Relaxed structures: amorphous As24Sb12Si10Te42.7Se11.3

A learned potential made each cell by melting and quenching, and set its density. DFT then relaxed only the atoms.

A cell of the glass (As19Sb9Se9Si8Te34), relaxed in r2SCAN-D3:
79
Lattice="13.7601 0 0 0 13.7601 0 0 0 13.7601" pbc="T T T"
Se 5.253 1.227 0.19
Sb 2.835 2.155 0.176
Sb 9.673 11.823 0.165
Te 13.352 7.222 0.305
Te 3.112 8.992 0.543
Sb 10.682 2.022 0.711
As 9.819 4.535 0.751
Te 3.74 4.794 1.028
Se 9.036 9.641 1.37
Te 13.045 3.403 1.51
Si 6.137 4.68 1.699
As 0.568 10.867 2.137
Se 6.828 6.744 2.517
Te 13.213 13.228 2.497
As 3.5 12.718 2.618
Se 2.315 1.232 2.835
Sb 10.588 12.368 2.892
Te 9.517 1.208 3.091
Te 12.602 9.109 3.153
As 6.695 3.307 3.596
Se 5.44 13.707 3.841
Te 2.457 7.086 4.035
As 1.87 11.582 4.154
Si 7.506 5.441 4.268
As 0.299 5.726 4.345
Te 10.022 5.779 4.447
Te 4.183 10.293 4.353
Si 3.852 1.33 4.569
Te 12.417 2.502 4.904
Te 4.456 3.729 4.863
Te 9.021 10.114 5.133
As 1 3.565 5.357
Te 11.779 9.754 5.688
Se 6.55 6.099 6.222
As 8.994 2.61 6.418
As 10.945 4.123 6.385
Te 2.717 0.182 6.542
As 13.2 6.34 6.647
Te 3.203 7.426 6.679
Te 4.359 11.654 6.832
Sb 8.622 7.476 6.954
Te 0.736 8.503 7.278
Te 11.986 13.618 7.341
Te 7.718 13.17 7.417
As 1.037 4.699 7.58
Si 8.548 10.83 7.561
Si 9.756 0.858 7.84
Te 6.587 9.369 8.127
Te 5.809 3.198 8.407
Si 8.321 3.452 8.568
Se 13.263 3.475 8.968
Te 10.477 9.965 8.99
Te 9.415 5.663 9.061
Te 0.665 11.652 9.277
Sb 1.122 1.538 9.717
As 3.475 7.98 9.727
Sb 11.772 12.358 9.898
Te 9.433 1.833 10.175
Te 4.965 13.535 10.349
As 3.862 10.314 10.531
As 1.22 7.828 10.717
As 5.451 2.311 10.834
Te 2.984 3.34 11.001
Te 5.159 6.419 10.992
Se 8.205 8.848 11.418
As 1.492 10.31 11.398
Te 13.147 1.227 11.903
Te 10.695 4.845 12.046
As 11.936 8.556 12.295
Sb 13.356 4.009 12.519
Si 4.815 9.741 12.644
As 6.355 7.954 12.688
Si 4.567 13.12 12.819
As 1.959 7.01 12.905
Te 12.259 11.057 13.04
Te 2.161 12.818 13.238
Te 7.463 4.108 13.404
Sb 9.57 7.826 13.383
Se 5.949 11.47 13.629

A cell of the glass (As20Sb10Se9Si8Te35), relaxed in r2SCAN-D3:
82
Lattice="13.9304 0 0 0 13.9304 0 0 0 13.9304" pbc="T T T"
As 12.929 12.531 0.014
Te 4.819 2.63 0.051
Te 0.761 3.019 0.15
Te 9.277 3.295 0.161
Si 11.564 10.648 0.421
Si 2.223 13.549 0.591
Se 4.083 12.321 0.741
Sb 6.317 6.46 1.015
Se 12.667 8.717 1.022
Te 6.088 9.243 1.211
As 12.788 1.875 1.625
Te 7.655 13.694 1.742
As 2.384 1.687 1.752
As 0.603 12.361 1.848
Se 13.139 5.577 2.321
Sb 6.279 2.236 2.426
Te 10.137 10.965 2.471
Si 11.238 8.705 2.837
Te 9.399 6.949 2.972
As 0.399 0.598 3.057
Si 12.785 3.554 3.328
As 2.156 7.338 3.495
Se 4.367 1.18 3.871
Te 5.885 6.132 3.898
Te 3.359 5.059 4.075
Si 13.923 6.663 4.196
Se 10.789 3.563 4.452
As 12.639 8.611 4.756
Te 6.394 11.864 4.971
Te 0.619 3.095 5.088
Sb 1.173 10.837 5.35
As 7.582 1.708 5.488
Te 8.806 8.233 5.539
Te 12.216 13.291 5.588
Te 2.819 8.569 5.731
As 5.61 0.253 5.769
Sb 9.263 12.238 6.028
Si 11.531 5 6.087
Si 11.162 7.35 6.108
As 13.904 5.365 6.202
As 3.071 12.518 6.373
Se 6.369 3.508 6.485
Te 8.807 0.636 7.54
As 8.2 6.311 7.459
Te 5.696 6.944 7.562
Se 0.04 10.511 7.648
Si 13.341 12.714 7.681
Te 1.591 0.097 7.874
Te 4.388 10.776 7.934
Se 10.721 4.107 8.035
Te 3.128 3.93 8.098
As 5.26 2.41 8.38
Te 8.874 10.699 8.409
Te 11.688 7.82 8.499
As 12.683 3.07 9.052
As 9.159 7.584 9.38
Sb 6.821 12.373 9.463
Te 1.883 8.081 9.596
Se 12.168 13.085 9.62
As 2.798 10.544 10.054
Sb 4.969 6.018 10.211
Te 13.854 5.099 10.349
Te 6.43 3.601 10.388
Te 2.033 3.377 10.642
Sb 12.671 10.711 10.586
Te 3.841 0.022 10.819
As 9.093 5.592 10.886
Te 11.131 2.491 11.08
Te 8.216 0.449 11.154
As 4.561 9.352 11.341
Te 7.088 7.096 11.733
Te 6.541 10.966 11.937
Te 1.332 13.822 12.026
Te 0.894 7.835 12.161
Te 10.303 10.477 12.179
As 0.577 11.233 12.515
Te 10.787 6.571 12.62
As 11.612 4.085 13.116
Sb 5.659 13.796 13.088
Sb 9.574 0.495 13.7
Te 3.748 6.25 13.763
Sb 3.496 9.066 13.846

A cell of the glass (As19Sb9Se9Si8Te33), relaxed in r2SCAN-D3:
78
Lattice="13.6927 0 0 0 13.6927 0 0 0 13.6927" pbc="T T T"
As 3.935 10.398 0.131
Te 0.71 8.648 0.224
Si 12.144 0.346 0.561
Te 13.289 2.522 1.116
Te 5.529 6.827 1.05
Si 5.262 4.222 1.158
Te 1.982 6.419 1.293
As 8.405 6.526 1.278
As 9.079 8.98 1.268
Te 9.824 0.409 1.383
Se 13.076 12.118 1.483
Te 6.603 12.879 1.549
Te 11.588 6.084 1.628
Se 7.226 3.349 1.989
Si 4.686 11.377 2.146
Se 3.322 3.568 2.201
As 11.047 8.487 2.704
Te 6.402 9.832 3.263
Sb 11.627 2.536 3.412
As 5.27 7.5 3.663
Te 2.775 8.417 3.7
Si 12.428 12.141 3.68
Se 3.255 12.29 3.664
Te 9.947 11.769 4.079
Te 13.165 4.769 4.453
Sb 5.687 1.615 4.634
Sb 2.99 4.66 4.604
Te 13.5 10.059 4.693
Te 13.138 0.552 4.871
Te 9.55 8.108 4.874
Te 8.991 5.368 5.022
Te 8.417 1.563 5.249
As 3.642 10.469 5.237
As 5.527 4.173 5.532
Te 2.265 2.443 6.243
As 1.508 11.266 6.272
Te 6.392 11.875 6.482
As 4.599 0.134 6.664
As 10.049 11.483 6.714
As 11.111 2.867 6.939
Si 9.915 4.879 7.336
Se 5.312 7.847 7.266
Si 4.313 3.451 7.412
Sb 13.321 4.419 7.356
Se 1.5 7.471 7.499
Sb 8.468 13.504 7.622
Te 12.308 12.431 7.652
Te 11.569 6.536 8.148
Si 1.27 9.715 8.071
Si 3.555 7.094 8.489
Te 5.414 1.591 8.704
Se 8.092 4.708 8.761
Sb 6.146 9.814 8.943
Se 3.695 4.892 9.113
Te 8.91 9.143 9.113
Te 10.717 1.631 9.207
Te 12.702 10.093 9.183
As 3.098 10.349 9.496
Te 1.557 13.684 9.627
As 8.54 2.871 10.174
Te 9.002 11.622 10.293
Te 13.142 3.466 10.542
As 3.227 8.149 10.621
As 1.762 11.588 11.209
Te 5.733 12.494 11.19
Te 5.798 8.032 11.26
Sb 0.371 7.327 11.517
As 0.56 1.35 11.652
Se 12.362 13.575 12.016
Te 1.306 4.91 12.426
Te 9.69 3.649 12.55
As 8.769 6.122 12.502
Te 5.008 3.31 12.572
As 11.164 6.788 12.743
As 3.469 12.567 12.682
Te 10.519 9.284 12.799
Sb 6.554 10.651 13.127
Sb 7.429 1.862 13.544

A cell of the glass (As18Sb10Se9Si8Te33), relaxed in r2SCAN-D3:
78
Lattice="13.7036 0 0 0 13.7036 0 0 0 13.7036" pbc="T T T"
Te 11.238 13.666 0.012
Te 1.078 2.466 0.155
Sb 2.536 0.032 0.348
Si 3.088 9.163 0.612
Se 4.638 7.472 0.739
Te 9.385 7.29 0.978
Sb 10.652 9.884 1.045
Te 8.064 10.837 1.229
Te 0.778 8.557 1.542
As 11.657 6.071 1.58
Te 7.684 1.387 1.756
Te 10.891 3.607 1.932
Sb 3.531 5.627 2.184
Se 3.629 10.743 2.224
As 5.944 13.194 2.367
Te 0.088 12.646 2.466
Te 3.857 1.01 2.76
Si 1.465 10.533 2.947
Te 6.158 4.895 3.063
Si 11.465 6.929 3.84
Te 11.214 9.457 3.845
Te 10.439 0.126 3.925
Te 0.902 2.524 4.412
As 11.133 3.892 4.543
Te 7.226 8.923 4.526
Si 0.548 0.024 4.749
Te 0.081 6.455 4.846
Si 5.963 6.726 4.773
Te 3.609 7.646 4.797
Se 9.75 5.852 4.917
Te 6.403 12.863 4.946
Sb 5.996 1.977 5.038
Te 1.277 10.242 5.434
Si 10.009 2.017 5.559
As 2.427 12.617 5.732
As 5.052 9.621 5.832
As 12.195 13.041 5.791
As 12.962 4.849 6.778
As 4.001 1.855 6.85
Te 8.018 2.526 6.949
As 0.975 3.076 6.993
As 3.226 4.224 7.109
Te 6.383 5.965 7.159
Te 9.012 11.804 7.331
Te 11.66 1.345 7.38
Te 12.157 9.146 7.516
Si 5.357 8.216 7.77
Te 1.399 12.729 8.167
As 5.486 12.858 8.212
Te 10.131 7.497 8.392
As 11.373 11.461 8.407
Se 3.193 8.3 8.548
Se 0.152 5.982 8.733
As 5.365 1.543 8.883
Se 6.769 9.072 9.354
Te 3.295 4.289 9.74
Si 11.828 6.094 9.7
As 3.54 12.291 9.71
As 10.589 4.072 9.809
Sb 7.618 12.236 9.769
As 3.374 1.019 10.296
Te 8.436 1.179 10.682
Te 6.761 4.928 10.734
Sb 3.288 7.094 10.795
Te 10.81 10.803 10.939
Sb 11.351 0.531 10.952
Se 12.196 3.027 11.268
Sb 6.092 7.59 11.406
Te 13.508 10.498 11.58
Te 0.588 13.157 11.603
As 9.206 4.809 11.743
Se 12.255 7.012 11.747
Sb 9.684 7.468 11.72
Se 3.135 9.974 12.239
As 4.568 1.018 12.494
Te 5.636 12.366 12.546
Sb 8.386 13.304 13.416
Te 3.149 4.201 13.46

A cell of the glass (As20Sb10Se9Si8Te35), relaxed in r2SCAN-D3:
82
Lattice="13.9304 0 0 0 13.9304 0 0 0 13.9304" pbc="T T T"
Te 13.106 3.281 0.059
Te 5.094 11.415 0.165
As 3.112 6.897 0.347
Te 13.587 7.864 0.519
Se 10.349 1.677 0.676
Te 0.995 11.799 0.722
Se 6.729 1.439 0.846
As 1.263 0.436 1.276
As 8.318 10.608 1.333
Se 5.161 7.72 1.35
Te 2.888 4.477 1.469
As 3.055 10.459 1.546
Te 10.949 10.834 1.606
Te 11.455 6.631 1.777
Sb 8.199 3.031 2.314
Te 3.479 0.491 2.684
As 0.2 3.824 2.687
Se 8.287 8.54 2.769
Si 10.537 8.781 2.994
As 13.445 6.02 3.524
Sb 3.205 11.823 3.839
Se 12.068 2.754 3.894
Sb 13.388 10.296 3.936
Te 8.857 0.797 3.95
Te 5.945 3.668 4.12
Te 5.873 11.26 4.318
Te 1.777 8.701 4.511
Sb 6.023 0.943 4.745
Te 9.558 5.461 4.78
Te 4.881 7.246 4.852
Si 11.999 4.765 4.968
As 11.627 8.626 5.113
Te 1.825 4.161 5.226
Sb 0.956 1.392 5.418
As 7.688 8.847 5.884
Te 0.191 11.95 6.149
Te 9.965 10.318 6.26
Sb 9.461 2.093 6.419
Si 8.637 6.831 6.79
As 1.917 10.03 6.818
Te 3.338 0.747 6.91
As 3.705 4.145 7.145
Sb 5.139 11.263 7.116
Te 11.072 13.845 7.121
Si 5.406 7.17 7.221
Te 12.993 4.923 7.262
Sb 6.841 1.284 7.497
Se 6.972 5.51 7.667
Te 7.644 12.501 7.706
Te 13.362 1.234 7.857
Te 0.066 8.652 8.029
As 6.494 9.126 8.067
Te 3.243 6.417 8.426
As 2.562 2.595 8.633
As 10.7 4.743 8.601
Te 10.257 7.323 8.622
Sb 13.004 10.975 9.296
Te 1.444 12.473 9.594
Te 5.038 12.28 10.279
Te 4.441 2.895 10.487
Si 11.678 4.722 10.792
Te 13.466 6.503 10.838
As 2.882 4.935 10.932
Te 8.352 1.743 11.02
Sb 7.949 4.532 11.02
Te 8.656 9.842 11.045
As 7.782 12.301 10.99
Te 12.827 2.555 11.152
As 5.095 8.226 11.36
Te 2.562 9.021 11.495
As 2.923 11.643 11.716
Se 13.385 10.256 11.821
Se 10.079 5.304 12.337
As 12.134 8.269 12.27
Si 4.406 6.174 12.362
Te 2.502 1.165 12.993
As 1.669 3.644 13.176
Te 6.223 4.656 13.245
Se 8.786 12.686 13.174
Si 8.571 1.033 13.477
As 8.235 8.89 13.469
Si 5.841 9.029 13.49

A cell of the glass (As19Sb9Se9Si8Te34), relaxed in r2SCAN-D3:
79
Lattice="13.7601 0 0 0 13.7601 0 0 0 13.7601" pbc="T T T"
Se 10.544 2.196 0.003
As 10.058 6.432 0.03
Te 5.561 11.15 0.443
Se 2.851 1.366 0.862
Te 0.673 4.884 0.903
Te 8.289 13.436 1.033
Si 5.109 1.084 1.133
Te 6.115 3.361 1.319
Te 2.944 11.255 1.257
Te 13.113 11.69 1.509
Sb 3.127 5.479 1.926
As 11.528 2.507 2.233
Te 7.241 7.679 2.195
Te 11.16 5.881 2.303
Sb 12.056 9.228 2.563
Se 9.64 10.235 2.625
As 6.78 12.053 2.689
As 9.661 3.869 3.133
As 5.155 0.027 3.272
Te 2.032 7.727 3.296
As 10.736 0.478 3.514
Si 12.805 13.022 3.641
Te 0.881 0.979 3.67
Te 5.824 6.124 4.005
Si 8.492 8.821 4.034
Sb 6.995 1.787 4.098
As 4.193 9.004 4.211
Te 13.136 4.67 4.917
Se 3.146 11.169 4.871
Te 4.747 3.088 5.204
As 13.09 11.293 5.307
As 10.62 3.952 5.412
Se 7.177 10.106 5.423
Te 9.761 7.242 5.533
As 11.19 1.482 5.714
As 13.612 2.192 5.732
Te 10.627 11.21 6.179
As 3.804 0.881 6.323
Te 7.827 0.356 6.437
Sb 7.328 6.142 6.431
As 4.139 8.328 6.617
Si 3.573 10.601 7.031
Te 0.617 12.745 7.063
As 6.511 8.592 7.213
Se 12.74 8.3 7.497
Si 5.682 0.419 7.7
Te 2.326 1.84 8.236
Te 4.256 5.245 8.214
As 1.591 10.651 8.318
Te 5.413 11.755 8.487
Te 13.159 4.422 8.744
Sb 11.471 10.458 8.769
Sb 9.419 8.389 9.123
Si 13.009 6.873 9.194
Si 4.161 3.063 9.423
Se 6 1.7 9.617
Te 10.522 1.295 9.839
Te 7.888 5.602 9.938
Te 13.135 0.5 9.97
Te 9.291 12.582 9.992
As 5.48 6.56 10.146
Sb 2.613 12.047 10.322
Se 11.204 7.151 10.612
Te 1.325 7.185 10.66
Te 4.049 9.859 11.33
As 3.222 3.715 11.517
Te 8.175 9.37 11.483
Sb 0.47 4.566 11.629
Te 0.255 11.118 11.757
Si 5.051 5.176 12.103
Te 10.289 10.925 12.195
As 2.772 1.299 12.265
Te 11.02 4.333 12.265
Te 7.294 4.031 12.473
Te 0.147 1.42 12.563
Sb 1.85 9.205 13.036
As 6.22 13.592 13.177
Se 4.401 6.736 13.634
Te 11.873 8.407 13.569
